Relaxed structures from a DFT study of interstitial Mo at the Frank partial of interstitial type in Si (Fd-3m)

They can include metastable forms and reference structures, such as a clean host or a free molecule. Learned potentials proposed many of the starting structures, and made any amorphous part.

The defect in the dipole's cell (MoSi624, charge +2), relaxed in r2SCAN:
625
Lattice="20.0514 -20.3168 -0.0005 20.2121 20.3168 -0.0013 0 0 15.3992" pbc="T T T"
Si 23.085 -12.966 -0.002
Si 25.368 -12.426 0.023
Si 18.667 -9.752 0.026
Si 14.155 -9.109 0.019
Si 20.914 -9.023 0.04
Si 28.239 2.878 0.026
Si 30.056 4.479 0.022
Si 25.605 6.824 0.048
Si 30.03 6.794 -0.001
Si 18.819 9.018 0.034
Si 25.602 9.213 0.012
Si 21.067 9.769 0.015
Si 14.329 12.397 0.017
Si 25.379 -10.087 0.054
Si 27.669 -9.58 0.093
Si 27.661 -7.206 0.102
Si 14.158 -6.73 0.052
Si 20.928 -6.676 0.072
Si 29.948 -6.714 0.128
Si 23.206 -6.02 0.083
Si 16.395 -5.878 0.069
Si 23.24 -3.65 0.11
Si 16.405 -3.504 0.115
Si 25.535 -3.013 0.122
Si 11.811 -2.801 0.124
Si 18.685 -2.734 0.116
Si 21.101 2.749 0.107
Si 23.396 3.521 0.089
Si 16.488 3.598 0.13
Si 23.382 5.911 0.055
Si 16.527 5.973 0.091
Si 9.795 6.53 0.127
Si 18.808 6.664 0.07
Si 12.068 7.101 0.111
Si 12.06 9.478 0.09
Si 14.337 10.046 0.053
Si 29.982 -4.368 0.177
Si 25.399 -0.609 0.197
Si 18.741 -0.363 0.176
Si 21.021 0.375 0.164
Si 14.198 2.882 0.16
Si 9.775 4.135 0.177
Si 27.629 -0.015 0.342
Si 14.194 0.467 0.273
Si 11.926 -0.296 0.428
Si 31.445 1.566 1.409
Si 8.271 -1.334 1.474
Si 5.981 -1.134 1.6
Si 33.538 -1.091 1.602
Si 35.681 -1.912 1.728
Si 5.935 1.127 1.665
Si 33.685 1.181 1.662
Si 22.029 18.349 1.738
Si 19.726 -19.149 1.778
Si 8.497 -3.623 1.849
Si 3.82 1.947 1.751
Si 37.799 1.989 1.772
Si 22.111 16.009 1.839
Si 19.873 19.155 1.756
Si 24.122 -16.072 1.882
Si 17.585 -15.984 1.867
Si 19.777 -15.202 1.876
Si 26.454 -13.275 1.948
Si 13.135 -13.117 1.896
Si 19.773 -12.871 1.912
Si 15.312 -12.18 1.909
Si 22.007 -12.155 1.927
Si 15.306 -9.83 1.94
Si 10.825 -9.52 1.913
Si 10.867 -7.149 1.903
Si 6.373 -4.744 1.85
Si 33.297 -4.702 1.873
Si 35.593 -4.231 1.87
Si 26.886 3.572 1.933
Si 31.267 3.829 1.891
Si 6.372 4.719 1.908
Si 33.377 4.885 1.877
Si 26.78 6.04 1.947
Si 28.846 7.313 1.929
Si 22.218 9.029 1.943
Si 28.891 9.677 1.924
Si 24.438 9.905 1.932
Si 17.704 12.155 1.915
Si 24.432 12.262 1.895
Si 19.939 12.882 1.897
Si 13.249 13.27 1.934
Si 26.609 13.251 1.877
Si 19.916 15.215 1.856
Si 28.757 -10.483 2.022
Si 22.024 -9.821 1.962
Si 24.301 -9.211 1.98
Si 17.532 -8.997 1.955
Si 31.024 -7.586 2.038
Si 24.319 -6.85 2.008
Si 17.541 -6.64 1.99
Si 26.603 -6.254 2.024
Si 12.995 -6.005 1.98
Si 19.803 -5.881 2.001
Si 12.981 -3.577 2.04
Si 19.836 -3.518 2.035
Si 22.127 -2.803 2.042
Si 15.247 -2.729 2.047
Si 24.585 2.738 1.999
Si 19.935 3.525 2.03
Si 19.955 5.89 1.996
Si 13.138 6.176 2.038
Si 22.22 6.662 1.976
Si 15.417 6.814 2.014
Si 8.713 7.457 2.038
Si 15.428 9.181 1.978
Si 17.702 9.815 1.956
Si 10.985 10.367 2.028
Si 26.65 -3.85 2.056
Si 28.943 -3.272 2.082
Si 22.16 -0.423 2.091
Si 24.433 0.335 2.141
Si 17.597 0.422 2.107
Si 17.64 2.797 2.055
Si 10.813 3.136 2.135
Si 13.1 3.775 2.077
Si 28.956 -0.84 2.249
Si 15.328 -0.339 2.169
Si 10.878 0.705 2.43
Si 8.812 -0.072 3.337
Si 30.89 0.226 3.256
Si 4.989 -1.913 3.549
Si 32.473 -1.531 3.609
Si 7.135 1.587 3.587
Si 34.639 1.969 3.61
Si 20.733 -18.347 3.71
Si 2.825 -1.16 3.657
Si 36.738 -1.137 3.656
Si 2.818 1.152 3.683
Si 36.781 1.181 3.685
Si 18.838 18.358 3.68
Si 20.841 -16.006 3.795
Si 23.06 -15.275 3.812
Si 16.497 -15.208 3.794
Si 23.092 -12.962 3.849
Si 16.459 -12.885 3.829
Si 18.67 -12.09 3.84
Si 11.976 -10.184 3.834
Si 7.571 -7.653 3.815
Si 9.713 -6.507 3.817
Si 5.165 -4.2 3.764
Si 9.728 -4.122 3.799
Si 32.244 -3.848 3.808
Si 7.454 3.867 3.829
Si 30.005 4.244 3.818
Si 34.541 4.269 3.788
Si 30.01 6.632 3.825
Si 32.15 7.772 3.817
Si 27.741 10.305 3.842
Si 21.053 12.111 3.827
Si 23.262 12.93 3.815
Si 16.614 12.958 3.837
Si 16.621 15.278 3.792
Si 23.21 15.251 3.773
Si 18.838 16.013 3.776
Si 25.374 -12.416 3.872
Si 25.387 -10.075 3.903
Si 18.67 -9.75 3.875
Si 27.676 -9.561 3.94
Si 14.14 -9.135 3.866
Si 20.918 -9.013 3.889
Si 27.67 -7.181 3.947
Si 14.152 -6.748 3.9
Si 20.941 -6.663 3.921
Si 23.221 -5.988 3.933
Si 16.388 -5.888 3.918
Si 27.97 2.836 3.925
Si 23.397 3.516 3.927
Si 23.379 5.902 3.901
Si 16.53 5.973 3.942
Si 18.811 6.663 3.921
Si 25.613 6.779 3.874
Si 18.819 9.017 3.884
Si 25.605 9.184 3.851
Si 12.066 9.463 3.942
Si 21.068 9.766 3.866
Si 14.339 10.045 3.899
Si 14.336 12.398 3.858
Si 29.942 -6.625 3.954
Si 29.95 -4.234 3.989
Si 23.268 -3.611 3.962
Si 16.402 -3.511 3.963
Si 25.558 -2.917 3.975
Si 11.81 -2.802 3.975
Si 18.682 -2.738 3.964
Si 18.738 -0.366 4.021
Si 21.017 0.373 4.007
Si 21.102 2.746 3.951
Si 14.202 2.881 4.011
Si 16.493 3.597 3.98
Si 9.774 4.133 4.026
Si 9.796 6.527 3.976
Si 12.07 7.091 3.962
Si 25.602 -0.493 4.06
Si 27.89 0.28 4.114
Si 14.195 0.466 4.122
Si 11.927 -0.297 4.277
Si 8.265 -1.334 5.324
Si 31.344 1.412 5.332
Si 5.973 -1.133 5.454
Si 5.932 1.128 5.522
Si 33.63 1.183 5.504
Si 19.706 -19.149 5.633
Si 35.774 -1.933 5.608
Si 33.666 -1.086 5.557
Si 3.815 1.946 5.612
Si 37.773 1.982 5.628
Si 22.016 18.353 5.592
Si 19.855 19.156 5.614
Si 24.123 -16.073 5.733
Si 17.575 -15.99 5.711
Si 19.77 -15.206 5.722
Si 13.109 -13.163 5.737
Si 10.867 -7.161 5.748
Si 6.368 -4.739 5.702
Si 33.32 -4.727 5.735
Si 35.612 -4.244 5.719
Si 8.494 -3.622 5.699
Si 31.219 3.712 5.719
Si 33.337 4.828 5.713
Si 24.433 12.251 5.741
Si 19.938 12.884 5.748
Si 26.603 13.256 5.729
Si 19.915 15.218 5.708
Si 22.108 16.013 5.691
Si 26.454 -13.275 5.795
Si 19.77 -12.874 5.759
Si 15.292 -12.205 5.753
Si 22.005 -12.156 5.775
Si 15.296 -9.85 5.786
Si 22.024 -9.821 5.81
Si 10.823 -9.537 5.755
Si 24.3 -9.207 5.827
Si 17.523 -9.008 5.801
Si 31.021 -7.571 5.849
Si 17.537 -6.648 5.837
Si 12.993 -6.012 5.827
Si 19.799 -5.884 5.848
Si 6.372 4.719 5.757
Si 19.959 5.888 5.849
Si 26.763 6.047 5.813
Si 22.226 6.656 5.83
Si 28.859 7.26 5.755
Si 22.219 9.024 5.794
Si 15.43 9.182 5.827
Si 28.899 9.639 5.755
Si 17.703 9.815 5.807
Si 24.443 9.888 5.775
Si 17.705 12.154 5.767
Si 13.258 13.252 5.784
Si 28.757 -10.482 5.865
Si 24.319 -6.845 5.853
Si 26.601 -6.243 5.869
Si 26.637 -3.836 5.89
Si 12.982 -3.581 5.888
Si 19.832 -3.521 5.882
Si 28.915 -3.205 5.919
Si 22.12 -2.8 5.886
Si 15.247 -2.732 5.895
Si 22.161 -0.422 5.926
Si 24.432 0.333 5.95
Si 24.529 2.735 5.875
Si 17.647 2.796 5.907
Si 19.948 3.523 5.884
Si 26.789 3.593 5.859
Si 13.101 3.773 5.927
Si 13.141 6.171 5.889
Si 15.418 6.815 5.863
Si 8.713 7.458 5.884
Si 10.982 10.377 5.857
Si 15.329 -0.34 6.018
Si 17.6 0.421 5.956
Si 10.814 3.135 5.984
Si 28.841 -0.75 6.149
Si 10.883 0.704 6.277
Si 8.819 -0.074 7.182
Si 30.813 0.124 7.183
Si 4.978 -1.91 7.402
Si 7.147 1.588 7.433
Si 32.462 -1.559 7.483
Si 2.81 -1.16 7.514
Si 2.798 1.153 7.539
Si 36.734 1.181 7.539
Si 34.576 1.957 7.479
Si 20.706 -18.351 7.57
Si 20.832 -16.01 7.643
Si 16.486 -15.217 7.636
Si 5.16 -4.196 7.616
Si 9.729 -4.123 7.644
Si 36.747 -1.137 7.555
Si 34.528 4.26 7.628
Si 23.207 15.251 7.623
Si 18.838 16.013 7.631
Si 18.844 18.359 7.558
Si 23.053 -15.28 7.659
Si 23.085 -12.967 7.696
Si 16.451 -12.893 7.671
Si 25.369 -12.423 7.719
Si 18.663 -12.097 7.685
Si 11.975 -10.191 7.679
Si 25.38 -10.083 7.748
Si 18.664 -9.757 7.721
Si 14.138 -9.14 7.712
Si 20.911 -9.022 7.736
Si 7.575 -7.662 7.653
Si 14.152 -6.751 7.747
Si 9.714 -6.509 7.659
Si 32.244 -3.873 7.657
Si 7.455 3.869 7.678
Si 29.994 4.211 7.661
Si 30.015 6.609 7.666
Si 25.615 6.785 7.745
Si 32.148 7.763 7.66
Si 18.818 9.019 7.736
Si 25.607 9.187 7.705
Si 21.067 9.767 7.716
Si 27.749 10.293 7.674
Si 21.051 12.113 7.679
Si 14.337 12.392 7.714
Si 23.261 12.928 7.661
Si 16.614 12.956 7.692
Si 16.623 15.275 7.652
Si 27.67 -9.573 7.784
Si 27.66 -7.197 7.785
Si 20.931 -6.672 7.768
Si 29.938 -6.662 7.768
Si 23.208 -6.001 7.779
Si 16.388 -5.89 7.765
Si 29.95 -4.289 7.767
Si 23.248 -3.626 7.807
Si 16.402 -3.512 7.812
Si 25.531 -2.939 7.818
Si 11.811 -2.802 7.822
Si 18.682 -2.739 7.812
Si 21.105 2.744 7.82
Si 27.95 2.804 7.801
Si 23.4 3.517 7.816
Si 16.494 3.598 7.829
Si 23.382 5.903 7.763
Si 16.529 5.975 7.792
Si 9.796 6.529 7.824
Si 18.81 6.664 7.771
Si 12.07 7.095 7.806
Si 12.063 9.469 7.779
Si 14.34 10.042 7.75
Si 25.505 -0.514 7.901
Si 18.742 -0.367 7.869
Si 21.023 0.37 7.853
Si 14.202 2.881 7.86
Si 9.776 4.135 7.875
Si 27.747 0.23 7.982
Si 14.197 0.466 7.972
Si 11.929 -0.297 8.126
Si 8.273 -1.336 9.168
Si 31.267 1.401 9.211
Si 5.983 -1.133 9.297
Si 5.943 1.128 9.365
Si 33.556 1.181 9.385
Si 3.829 1.947 9.449
Si 19.665 -19.148 9.493
Si 6.372 -4.744 9.545
Si 8.498 -3.624 9.546
Si 35.717 -1.924 9.488
Si 33.593 -1.087 9.462
Si 37.717 1.975 9.495
Si 22.105 16.012 9.544
Si 22.008 18.354 9.455
Si 19.844 19.156 9.492
Si 24.122 -16.072 9.581
Si 17.561 -15.996 9.559
Si 19.759 -15.214 9.57
Si 26.452 -13.276 9.644
Si 13.114 -13.153 9.581
Si 19.758 -12.883 9.607
Si 15.296 -12.203 9.597
Si 21.994 -12.169 9.623
Si 15.297 -9.847 9.633
Si 10.828 -9.528 9.598
Si 17.523 -9.009 9.649
Si 10.868 -7.155 9.592
Si 33.312 -4.732 9.593
Si 35.601 -4.241 9.572
Si 31.223 3.725 9.57
Si 6.372 4.718 9.606
Si 33.34 4.835 9.552
Si 28.877 7.275 9.597
Si 22.219 9.028 9.644
Si 28.901 9.65 9.594
Si 24.441 9.897 9.623
Si 17.7 12.158 9.625
Si 24.433 12.256 9.587
Si 19.935 12.886 9.601
Si 13.253 13.248 9.639
Si 26.608 13.25 9.569
Si 19.91 15.22 9.565
Si 28.754 -10.485 9.713
Si 22.009 -9.837 9.657
Si 24.285 -9.233 9.674
Si 31.019 -7.586 9.682
Si 24.293 -6.879 9.698
Si 17.535 -6.649 9.686
Si 26.573 -6.295 9.713
Si 12.996 -6.008 9.674
Si 19.796 -5.889 9.697
Si 26.599 -3.908 9.718
Si 12.983 -3.578 9.736
Si 19.829 -3.525 9.733
Si 28.892 -3.379 9.687
Si 22.117 -2.81 9.739
Si 15.248 -2.73 9.744
Si 19.938 3.524 9.738
Si 19.957 5.89 9.699
Si 26.784 6.05 9.678
Si 13.138 6.178 9.737
Si 22.221 6.662 9.681
Si 15.416 6.817 9.714
Si 8.712 7.456 9.733
Si 15.426 9.185 9.682
Si 17.701 9.817 9.659
Si 10.981 10.367 9.7
Si 28.738 -1.016 9.834
Si 22.144 -0.427 9.787
Si 24.41 0.325 9.811
Si 17.601 0.421 9.804
Si 24.573 2.731 9.76
Si 17.641 2.796 9.757
Si 10.814 3.137 9.833
Si 26.864 3.592 9.759
Si 13.1 3.777 9.775
Si 15.33 -0.339 9.867
Si 10.883 0.705 10.126
Si 30.54 0.012 10.916
Si 8.819 -0.075 11.031
Si 4.998 -1.916 11.245
Si 7.146 1.588 11.283
Si 20.732 -18.349 11.395
Si 32.329 -1.522 11.379
Si 2.835 -1.161 11.356
Si 36.681 -1.135 11.44
Si 2.819 1.152 11.373
Si 36.66 1.185 11.412
Si 34.482 1.969 11.37
Si 18.796 18.367 11.425
Si 20.831 -16.008 11.49
Si 23.053 -15.28 11.508
Si 16.482 -15.218 11.486
Si 23.082 -12.968 11.545
Si 16.445 -12.892 11.523
Si 18.657 -12.103 11.535
Si 12 -10.132 11.528
Si 7.577 -7.658 11.498
Si 9.717 -6.508 11.508
Si 5.167 -4.203 11.462
Si 9.731 -4.123 11.493
Si 32.232 -3.862 11.51
Si 7.455 3.869 11.527
Si 34.517 4.274 11.481
Si 30.14 4.441 11.534
Si 30.09 6.768 11.52
Si 32.211 7.846 11.514
Si 25.606 9.198 11.55
Si 27.751 10.299 11.518
Si 21.053 12.112 11.527
Si 23.264 12.927 11.51
Si 16.605 12.966 11.547
Si 23.211 15.25 11.471
Si 16.606 15.288 11.512
Si 18.824 16.018 11.486
Si 25.366 -12.429 11.569
Si 25.375 -10.09 11.598
Si 18.657 -9.763 11.572
Si 27.665 -9.584 11.637
Si 14.16 -9.109 11.562
Si 20.902 -9.036 11.586
Si 27.653 -7.211 11.636
Si 14.161 -6.73 11.597
Si 20.915 -6.69 11.619
Si 29.939 -6.708 11.612
Si 23.191 -6.04 11.631
Si 16.396 -5.879 11.616
Si 29.956 -4.355 11.592
Si 23.382 5.91 11.61
Si 16.527 5.974 11.642
Si 18.808 6.664 11.621
Si 25.612 6.802 11.589
Si 18.818 9.018 11.585
Si 12.059 9.476 11.634
Si 21.067 9.768 11.565
Si 14.335 10.049 11.605
Si 14.326 12.403 11.576
Si 23.221 -3.676 11.659
Si 16.405 -3.505 11.662
Si 25.504 -3.024 11.664
Si 11.812 -2.802 11.671
Si 18.684 -2.735 11.663
Si 18.736 -0.364 11.722
Si 21.012 0.375 11.705
Si 21.1 2.748 11.667
Si 14.199 2.883 11.71
Si 28.177 3.154 11.746
Si 23.395 3.523 11.661
Si 16.489 3.598 11.679
Si 9.775 4.136 11.725
Si 9.795 6.53 11.674
Si 12.068 7.1 11.658
Si 25.406 -0.619 11.761
Si 14.197 0.468 11.822
Si 27.716 -0.55 11.882
Si 11.929 -0.296 11.976
Si 29.268 1.136 12.611
Si 8.276 -1.336 13.02
Si 5.986 -1.135 13.147
Si 5.939 1.127 13.214
Si 19.711 -19.148 13.311
Si 33.53 1.169 13.314
Si 3.825 1.948 13.298
Si 37.778 1.985 13.296
Si 22.031 18.35 13.289
Si 19.876 19.156 13.316
Si 24.122 -16.071 13.43
Si 17.567 -15.989 13.407
Si 19.763 -15.208 13.419
Si 10.869 -7.145 13.446
Si 6.375 -4.747 13.396
Si 35.574 -4.218 13.428
Si 8.499 -3.625 13.396
Si 35.584 -1.891 13.358
Si 33.401 -1.092 13.401
Si 33.442 4.947 13.437
Si 28.875 7.318 13.449
Si 28.899 9.679 13.449
Si 24.436 12.257 13.438
Si 19.937 12.884 13.447
Si 26.613 13.246 13.421
Si 19.913 15.217 13.408
Si 22.109 16.009 13.39
Si 26.452 -13.275 13.496
Si 13.155 -13.066 13.452
Si 19.761 -12.879 13.457
Si 15.33 -12.158 13.459
Si 21.996 -12.167 13.474
Si 15.314 -9.813 13.489
Si 22.01 -9.836 13.509
Si 10.832 -9.515 13.453
Si 24.288 -9.236 13.528
Si 17.538 -8.991 13.503
Si 17.542 -6.635 13.539
Si 12.998 -6.002 13.526
Si 19.802 -5.881 13.549
Si 33.281 -4.697 13.469
Si 31.302 4.027 13.507
Si 6.372 4.719 13.456
Si 19.956 5.891 13.547
Si 26.77 6.111 13.533
Si 22.221 6.665 13.529
Si 22.22 9.03 13.493
Si 15.426 9.182 13.53
Si 17.7 9.816 13.507
Si 24.443 9.898 13.474
Si 17.701 12.156 13.47
Si 13.24 13.273 13.5
Si 28.754 -10.485 13.568
Si 31.011 -7.574 13.559
Si 24.297 -6.882 13.553
Si 26.58 -6.305 13.573
Si 26.623 -3.915 13.58
Si 12.983 -3.575 13.588
Si 28.977 -3.588 13.613
Si 19.833 -3.518 13.584
Si 22.122 -2.808 13.588
Si 15.249 -2.728 13.595
Si 22.139 -0.422 13.635
Si 17.638 2.797 13.606
Si 24.596 2.756 13.579
Si 19.933 3.525 13.584
Si 26.87 3.695 13.625
Si 13.098 3.778 13.626
Si 13.136 6.18 13.588
Si 15.415 6.816 13.563
Si 8.712 7.456 13.585
Si 10.979 10.376 13.562
Si 28.919 -1.286 13.743
Si 15.329 -0.338 13.72
Si 24.402 0.344 13.654
Si 17.599 0.422 13.659
Si 10.812 3.137 13.684
Si 31.388 1.774 13.9
Si 10.881 0.706 13.977
Si 8.817 -0.074 14.883
Si 4.997 -1.916 15.095
Mo 29.8 0.462 15.147
Si 7.142 1.588 15.133
Si 20.726 -18.346 15.245
Si 31.962 -1.361 15.242
Si 2.834 -1.161 15.203
Si 36.743 -1.137 15.224
Si 2.814 1.153 15.224
Si 36.814 1.181 15.229
Si 34.68 1.971 15.167
Si 18.84 18.354 15.236
Si 20.833 -16.006 15.34
Si 16.51 -15.204 15.348
Si 5.168 -4.203 15.312
Si 9.73 -4.122 15.347
Si 23.213 15.248 15.32
Si 16.608 15.287 15.347
Si 18.832 16.009 15.327
Si 23.054 -15.278 15.359
Si 16.463 -12.879 15.381
Si 18.672 -12.091 15.39
Si 11.991 -10.135 15.387
Si 7.577 -7.656 15.358
Si 9.717 -6.507 15.363
Si 32.216 -3.746 15.373
Si 7.454 3.869 15.378
Si 34.561 4.273 15.352
Si 32.186 7.841 15.377
Si 27.752 10.303 15.383
Si 21.054 12.112 15.375
Si 23.265 12.926 15.36
Si 16.607 12.964 15.389
